Relaxed structures from a DFT study of Ti substituting for Al at the Σ3 (112)[1-10] symmetric tilt grain boundary in CsCl-type NiAl

They can include metastable forms and reference structures, such as a clean host or a free molecule. Learned potentials proposed many of the starting structures, and made any amorphous part.

A bicrystal and its third vector (Al87Ni88Ti), relaxed in r2SCAN:
176
Lattice="8.0999 4.9602 -0.0035 -8.0999 4.9602 -0.0035 0 -0.0181 25.9782" pbc="T T T"
Al -1.013 0.848 0.003
Ni -5.063 3.333 0.003
Ni -1.012 3.333 0.003
Ni 3.037 3.333 -0.002
Al -5.062 5.807 -0.005
Al -1.013 5.808 -0.002
Al 3.037 5.808 -0.001
Ni -1.012 8.293 -0.002
Al -3.038 2.498 1.309
Al 1.011 2.496 1.303
Ni -7.087 4.943 1.265
Ni -3.038 4.945 1.265
Ni 1.011 4.943 1.261
Ni 5.063 4.944 1.266
Al -3.037 7.458 1.304
Al 1.013 7.456 1.303
Ni -5.064 6.622 2.348
Ni -1.012 1.66 2.357
Al -5.062 4.152 2.387
Al -1.014 4.152 2.388
Al 3.037 4.152 2.381
Ni -1.012 6.622 2.352
Ni 3.036 6.621 2.354
Al -1.013 9.112 2.382
Al 1.012 0.844 3.56
Ni -3.038 3.344 3.588
Ni 1.014 3.34 3.58
Ni 5.062 3.343 3.585
Al -3.038 5.806 3.561
Al 1.012 5.804 3.56
Al 5.062 5.807 3.562
Ni 1.011 8.3 3.58
Al -1.013 2.503 4.728
Al 3.039 2.503 4.725
Ni -5.065 4.99 4.732
Ni -1.011 4.99 4.736
Ni 3.036 4.988 4.732
Ni 7.087 4.989 4.732
Al -1.015 7.463 4.725
Al 3.037 7.463 4.724
Ni 1.015 1.681 5.88
Al -3.038 4.157 5.915
Al 1.011 4.153 5.91
Al 5.062 4.157 5.917
Ni -3.038 6.649 5.881
Ni 1.008 6.641 5.879
Ni 5.062 6.645 5.885
Al 1.013 9.113 5.909
Al -1.014 0.831 7.068
Ni -5.066 3.299 7.092
Ni -1.01 3.299 7.092
Ni 3.033 3.305 7.092
Al -5.062 5.79 7.069
Al -1.014 5.79 7.072
Al 3.038 5.791 7.065
Ni -1.009 8.265 7.092
Ni -7.097 4.956 8.241
Ni 1.021 4.955 8.238
Ni 5.062 4.966 8.247
Al -3.038 2.488 8.258
Al 1.006 2.483 8.253
Ni -3.038 4.969 8.264
Al 1.018 7.443 8.252
Al -3.038 7.45 8.251
Ni -1.014 1.626 9.405
Al -5.073 4.126 9.417
Al -1.003 4.126 9.418
Al 3.038 4.13 9.424
Ni -5.069 6.597 9.405
Ni -1.006 6.598 9.409
Ni 3.037 6.587 9.403
Al -1.013 9.09 9.424
Al 1.011 0.822 10.599
Ni -3.038 3.302 10.632
Ni 1.01 3.315 10.631
Ni 5.063 3.317 10.639
Ti -3.038 5.778 10.633
Al 1.014 5.782 10.6
Al 5.062 5.781 10.602
Ni 1.014 8.275 10.631
Al -1.012 2.483 11.685
Al 3.019 2.494 11.694
Ni -5.072 4.989 11.731
Ni -1.003 4.989 11.734
Ni 3.036 5.003 11.733
Ni 7.088 5.002 11.732
Al 3.035 7.443 11.682
Al -0.995 7.453 11.695
Ni 1 1.614 12.996
Al -3.038 4.089 13.004
Al 1.022 4.097 13
Al 5.062 4.102 12.997
Ni -3.039 6.583 13.007
Ni 1.022 6.575 12.997
Ni 5.061 6.569 12.994
Al 1.002 9.057 13
Ni -5.06 4.96 14.247
Al -1.013 2.436 14.298
Al 3.029 2.441 14.308
Ni 3.041 4.945 14.26
Ni 7.081 4.945 14.259
Ni -1.017 4.961 14.25
Al -1.007 7.402 14.309
Al 3.036 7.396 14.295
Ni -3.038 3.273 15.348
Al 1.011 0.78 15.377
Ni 1.007 3.268 15.356
Ni 5.061 3.274 15.352
Al -3.038 5.742 15.387
Al 1.012 5.739 15.378
Al 5.062 5.746 15.38
Ni 1.015 8.228 15.357
Ni -1.013 1.596 16.578
Al -5.061 4.09 16.559
Al -1.015 4.091 16.559
Al 3.035 4.091 16.561
Ni -5.062 6.551 16.577
Ni -1.015 6.551 16.581
Ni 3.036 6.556 16.575
Al -1.011 9.051 16.56
Al -3.038 2.437 17.726
Al 1.011 2.433 17.724
Ni -7.086 4.908 17.735
Ni -3.038 4.915 17.735
Ni 1.011 4.907 17.732
Ni 5.062 4.91 17.73
Al -3.038 7.397 17.724
Al 1.012 7.393 17.725
Al -1.013 0.784 18.911
Ni -5.063 3.255 18.883
Ni -1.013 3.255 18.884
Ni 3.036 3.254 18.882
Al -5.063 5.743 18.907
Al -1.013 5.742 18.91
Al 3.037 5.744 18.907
Ni -1.011 8.214 18.883
Ni 1.012 1.637 20.095
Al -3.038 4.11 20.068
Al 1.012 4.109 20.064
Al 5.062 4.112 20.066
Ni -3.038 6.602 20.094
Ni 1.011 6.597 20.095
Ni 5.062 6.6 20.094
Al 1.012 9.069 20.064
Ni -5.064 4.942 21.239
Ni -1.013 4.942 21.242
Ni 3.036 4.942 21.241
Ni 7.087 4.942 21.241
Al 3.037 7.417 21.25
Al -1.014 2.457 21.253
Al 3.037 2.456 21.251
Al -1.013 7.416 21.251
Al 1.012 0.8 22.416
Ni -3.038 3.298 22.399
Ni 1.013 3.297 22.395
Ni 5.062 3.298 22.398
Al -3.038 5.76 22.415
Al 1.012 5.76 22.416
Al 5.062 5.761 22.416
Ni 1.012 8.257 22.395
Ni -1.012 1.619 23.626
Al -5.063 4.109 23.597
Al -1.013 4.109 23.597
Al 3.037 4.109 23.593
Ni -5.063 6.579 23.619
Ni -1.012 6.579 23.622
Ni 3.036 6.578 23.623
Al -1.013 9.07 23.592
Al -3.038 2.452 24.675
Al 1.012 2.453 24.671
Ni -7.088 4.899 24.72
Ni -3.038 4.897 24.72
Ni 1.013 4.899 24.716
Ni 5.063 4.896 24.721
Al -3.037 7.411 24.671
Al 1.012 7.413 24.671

A bicrystal and its third vector (Al43Ni44Ti), relaxed in r2SCAN:
88
Lattice="4.05 4.9602 -0.0066 -4.05 4.9602 -0.0065 -0.0002 -0.0344 25.9841" pbc="T T T"
Ni -1.013 3.322 0.005
Al -1.012 5.797 -0.008
Al 3.038 5.798 -0.002
Ni -1.013 8.283 -0.01
Al 1.012 2.489 1.305
Ni -3.038 4.937 1.268
Ni 1.013 4.933 1.261
Al 1.012 7.449 1.303
Ni -1.012 6.613 2.347
Ni -1.014 1.653 2.359
Al -1.013 4.145 2.388
Al 3.038 4.145 2.381
Ni 1.012 3.341 3.579
Al -3.038 5.801 3.553
Al 1.012 5.8 3.559
Ni 1.012 8.293 3.58
Al -1.011 2.501 4.729
Ni -1.013 4.989 4.724
Ni 3.037 4.989 4.73
Al -1.015 7.462 4.716
Ni 1.012 1.683 5.875
Al -3.038 4.156 5.912
Al 1.012 4.154 5.91
Ni 1.012 6.645 5.88
Ni -1.014 3.306 7.088
Al -1.017 5.794 7.061
Al 3.042 5.794 7.067
Ni -1.011 8.266 7.076
Ni 1.012 4.974 8.232
Al 1.013 7.455 8.245
Al 1.012 2.493 8.251
Ni -3.037 4.968 8.263
Ni -1.019 1.631 9.415
Al -0.996 4.126 9.423
Al 3.021 4.126 9.417
Ni -1.006 6.592 9.402
Ni 1.013 3.311 10.65
Ti -3.037 5.78 10.635
Al 1.013 5.782 10.603
Ni 1.012 8.276 10.618
Al -1.033 2.501 11.703
Ni -1.006 5.003 11.74
Ni 3.031 5.002 11.747
Al -0.992 7.461 11.69
Ni 1.012 1.612 13.011
Al -3.038 4.081 13.015
Al 1.012 4.083 13.018
Ni 1.012 6.559 13.011
Al -1.015 2.413 14.32
Ni -1.016 4.927 14.259
Ni 3.04 4.927 14.266
Al -1.011 7.373 14.307
Ni 1.012 3.239 15.369
Al -3.038 5.715 15.39
Al 1.012 5.714 15.387
Ni 1.012 8.207 15.36
Ni -1.015 1.564 16.593
Al -1.015 4.061 16.576
Al 3.04 4.061 16.57
Ni -1.01 6.524 16.579
Al 1.012 2.403 17.735
Ni 1.013 4.876 17.731
Al 1.012 7.365 17.734
Ni -3.037 4.881 17.752
Ni -1.013 3.22 18.899
Al -1.011 5.708 18.911
Al 3.036 5.708 18.918
Ni -1.013 8.181 18.887
Ni 1.012 1.602 20.1
Al -3.038 4.073 20.079
Al 1.012 4.074 20.07
Ni 1.012 6.56 20.101
Ni -1.012 4.901 21.243
Ni 3.036 4.9 21.249
Al -1.013 2.415 21.264
Al -1.013 7.375 21.251
Ni 1.013 3.255 22.401
Al -3.038 5.718 22.415
Al 1.012 5.718 22.422
Ni 1.012 8.216 22.403
Ni -1.014 1.575 23.635
Al -1.012 4.066 23.605
Al 3.037 4.066 23.598
Ni -1.014 6.535 23.623
Al 1.012 2.406 24.677
Ni -3.038 4.852 24.729
Ni 1.013 4.852 24.724
Al 1.012 7.366 24.676

A bicrystal and its third vector (Al21Ni22Ti), relaxed in r2SCAN:
44
Lattice="4.05 0 0 0 4.9602 -0.0057 0.0002 -0.0296 25.9919" pbc="T T T"
Ni 3.039 3.319 -0.004
Al 1.013 2.495 1.3
Ni 1.014 4.94 1.261
Ni 3.038 1.658 2.349
Al 3.039 4.15 2.376
Al 1.013 0.849 3.555
Ni 1.014 3.345 3.576
Ni 3.038 0.041 4.723
Al 3.038 2.513 4.715
Ni 1.013 1.693 5.868
Al 1.013 4.164 5.902
Al 3.038 0.849 7.064
Ni 3.038 3.322 7.068
Ni 1.012 0.032 8.245
Al 1.013 2.512 8.243
Ni 3.037 1.635 9.41
Al 3.038 4.131 9.408
Ti 1.012 0.839 10.641
Ni 1.012 3.332 10.63
Al 3.037 2.534 11.706
Ni 3.038 0.07 11.755
Ni 1.012 1.621 13.036
Al 1.012 4.091 13.022
Al 3.037 2.426 14.325
Ni 3.037 4.942 14.26
Al 1.012 0.756 15.404
Ni 1.012 3.243 15.379
Ni 3.037 1.568 16.594
Al 3.037 4.065 16.578
Al 1.012 2.408 17.745
Ni 1.013 4.882 17.743
Al 3.038 0.753 18.925
Ni 3.037 3.226 18.905
Ni 1.013 1.607 20.109
Al 1.013 4.079 20.078
Al 3.038 2.419 21.266
Ni 3.038 4.904 21.251
Al 1.013 0.761 22.43
Ni 1.014 3.259 22.408
Ni 3.038 1.578 23.634
Al 3.039 4.069 23.605
Al 1.013 2.407 24.682
Ni 1.014 4.851 24.733
Al 3.039 0.805 25.988
